Relaxed structures: F-43m InAs(111)A on R-3m GeSb2Te4(0001)

4 cells of InAs(111)A on 4 of GeSb2Te4(0001), with [1-10] along [1-210]; the film is strained by −1.0% and −1.0% in the plane and +0.8% along its normal. The learned potential PET-MAD placed the film on the substrate, for up to three pairs of terminations. DFT then relaxed up to 6 Å on each side of the interface, with the rest of the substrate held and the rest of the film rigid, and the same atoms of each slab alone.

The strained slab of F-43m InAs(111)A alone (28 As and 28 In atoms), relaxed in r2SCAN+rVV10:
56
Lattice="8.5197 0 0 -4.2598 7.3783 0 0 0 36" pbc="T T F"
In 2.196 1.341 6.57
In 6.119 1.315 6.571
As -1.936 3.846 6.64
As 1.668 3.885 6.635
In 4.135 4.702 6.571
As -0.1 7.024 6.638
As 4.162 7.365 6.69
In 1.994 3.696 9.302
In 6.286 3.687 9.307
In -0.113 7.358 9.305
In 4.149 7.37 9.375
As 4.137 2.456 10.237
As -0.118 2.459 10.263
As -2.236 6.137 10.263
As 2.009 6.142 10.263
In -0.117 2.449 12.887
In 4.142 2.449 12.887
In -2.247 6.138 12.887
In 2.013 6.138 12.887
As 2.013 1.22 13.793
As 6.272 1.22 13.793
As -0.117 4.909 13.793
As 4.143 4.909 13.793
In 2.013 1.22 16.428
In 6.272 1.22 16.428
In -0.117 4.909 16.428
In 4.142 4.909 16.428
As 2.013 3.679 17.334
As 6.272 3.679 17.334
As -0.117 7.368 17.334
As 4.143 7.368 17.334
In 2.013 3.679 19.969
In 6.272 3.679 19.969
In -0.117 7.368 19.969
In 4.142 7.368 19.969
As -0.117 2.449 20.875
As 4.143 2.449 20.875
As -2.247 6.138 20.875
As 2.013 6.138 20.875
In -0.117 2.449 23.51
In 4.142 2.449 23.51
In -2.247 6.138 23.51
In 2.013 6.138 23.51
As 2.012 1.218 24.09
As 6.274 1.216 24.493
As -0.115 4.909 24.492
As 4.141 4.909 24.493
In 2.024 1.221 26.579
In 6.276 1.361 27.193
In -0.248 4.828 27.191
In 4.271 4.824 27.194
As -0.006 0.043 27.914
As 4.044 0.042 27.922
As 2.012 3.554 27.924
As 6.274 3.672 28.395
In 2.012 1.21 29.44

The interface (28 As, 8 Ge, 28 In, 16 Sb and 32 Te atoms), relaxed in r2SCAN+rVV10:
112
Lattice="8.5197 0 0 -4.2598 7.3783 0 0 0 64" pbc="T T F"
Te 0.002 2.46 7.048
Te 4.262 2.46 7.048
Te -2.128 6.149 7.048
Te 2.132 6.149 7.048
Sb 2.136 1.232 8.748
Sb 6.395 1.232 8.748
Sb 0.006 4.921 8.748
Sb 4.265 4.921 8.748
Te 0.001 0.002 10.758
Te 4.261 0.002 10.758
Te -2.129 3.692 10.758
Te 2.131 3.692 10.758
Ge 0 2.459 12.414
Ge 4.26 2.459 12.414
Ge -2.13 6.149 12.414
Ge 2.13 6.149 12.414
Te 2.13 1.23 14.103
Te 6.39 1.23 14.103
Te 0 4.919 14.103
Te 4.26 4.919 14.103
Sb 0 0 16.112
Sb 4.26 0 16.112
Sb -2.13 3.689 16.112
Sb 2.13 3.689 16.112
Te 0 2.459 17.812
Te 4.26 2.459 17.812
Te -2.13 6.149 17.812
Te 2.13 6.149 17.812
Te 2.13 1.23 20.767
Te 6.39 1.23 20.767
Te 0 4.919 20.767
Te 4.26 4.919 20.767
Sb 0 0 22.467
Sb 4.26 0 22.467
Sb -2.13 3.689 22.467
Sb 2.13 3.689 22.467
Te 0 2.459 24.475
Te 4.26 2.459 24.475
Te -2.13 6.149 24.475
Te 2.13 6.149 24.475
Ge 2.13 1.23 26.164
Ge 6.39 1.23 26.164
Ge 0 4.919 26.164
Ge 4.26 4.919 26.164
Te -0.014 0.033 27.754
Te 2.094 3.683 27.754
Te 6.369 3.699 27.887
Te 4.233 0.013 27.971
Sb 0.123 2.388 29.741
Sb 4.275 2.375 29.852
Sb -2.052 6.176 29.85
Sb 2.262 6.069 30.109
Te 6.429 1.199 31.477
Te 0.041 4.899 31.479
Te 2.288 1.135 31.788
Te 5.264 4.335 32.05
As 3.112 5.57 32.664
In 3.799 0.247 34.2
In 7.996 0.071 34.623
In 1.795 4.082 34.621
In 5.936 3.933 34.874
As -0.355 2.649 35.309
As 3.781 2.619 35.504
As -2.524 6.456 35.505
As 1.502 6.494 35.607
In -0.496 2.726 38.039
In 3.741 2.724 38.133
In -2.636 6.436 38.133
In 1.603 6.433 38.205
As 1.617 1.506 39.029
As 5.877 1.506 39.029
As -0.513 5.195 39.029
As 3.747 5.195 39.029
In 1.617 1.506 41.665
In 5.877 1.506 41.665
In -0.513 5.195 41.665
In 3.747 5.195 41.665
As 3.747 0.276 42.571
As 8.007 0.276 42.571
As 1.617 3.965 42.571
As 5.877 3.965 42.571
In 3.747 0.276 45.206
In 8.007 0.276 45.206
In 1.617 3.965 45.206
In 5.877 3.965 45.206
As -0.513 2.736 46.112
As 3.747 2.736 46.112
As -2.643 6.425 46.112
As 1.617 6.425 46.112
In -0.513 2.736 48.747
In 3.747 2.736 48.747
In -2.643 6.425 48.747
In 1.617 6.425 48.747
As 1.617 1.506 49.653
As 5.877 1.506 49.653
As -0.513 5.195 49.653
As 3.747 5.195 49.653
In 1.617 1.505 52.279
In 5.876 1.516 52.285
In -0.525 5.183 52.287
In 3.762 5.183 52.286
As 3.762 0.261 53.197
As 7.992 0.263 53.197
As 1.618 3.982 53.203
As 5.878 3.96 53.167
In -0.11 0.51 55.789
In 3.36 0.497 55.797
In 1.621 3.509 55.798
In 5.88 3.964 55.793
As -0.571 2.771 56.986
As 3.814 2.769 56.981
As -2.642 6.35 56.986

The strained slab of F-43m InAs(111)A alone (28 As and 28 In atoms), relaxed in r2SCAN+rVV10:
56
Lattice="8.5197 0 0 -4.2598 7.3783 0 0 0 38.4" pbc="T T F"
As 3.703 5.213 6.987
In 7.979 0.044 8.667
In 1.798 4.092 8.668
In 5.61 4.113 8.669
As -0.558 2.753 9.306
In 3.745 0.27 9.71
As 3.71 2.787 9.953
As -2.712 6.421 9.951
As 1.66 6.391 9.978
In -0.545 2.741 12.22
In 3.713 2.734 12.555
In -2.67 6.435 12.554
In 1.577 6.435 12.572
As 1.584 1.512 13.385
As 5.844 1.512 13.385
As -0.546 5.201 13.385
As 3.714 5.201 13.385
In 1.584 1.512 16.02
In 5.844 1.512 16.02
In -0.546 5.201 16.02
In 3.714 5.201 16.02
As 3.714 0.282 16.926
As 7.973 0.282 16.926
As 1.584 3.971 16.926
As 5.844 3.971 16.926
In 3.714 0.282 19.561
In 7.973 0.282 19.561
In 1.584 3.971 19.561
In 5.843 3.971 19.561
As -0.546 2.742 20.468
As 3.714 2.742 20.468
As -2.676 6.431 20.468
As 1.584 6.431 20.468
In -0.546 2.741 23.103
In 3.714 2.741 23.103
In -2.676 6.431 23.103
In 1.584 6.431 23.103
As 1.584 1.512 24.009
As 5.844 1.512 24.009
As -0.546 5.201 24.009
As 3.714 5.201 24.009
In 1.583 1.51 26.634
In 5.842 1.522 26.641
In -0.559 5.188 26.642
In 3.728 5.189 26.642
As 5.844 3.966 27.523
As 3.729 0.267 27.553
As 7.958 0.269 27.552
As 1.584 3.988 27.559
In -0.143 0.516 30.144
In 5.847 3.97 30.149
In 3.326 0.503 30.153
In 1.587 3.515 30.154
As -0.605 2.776 31.341
As 3.78 2.775 31.337
As -2.675 6.356 31.342
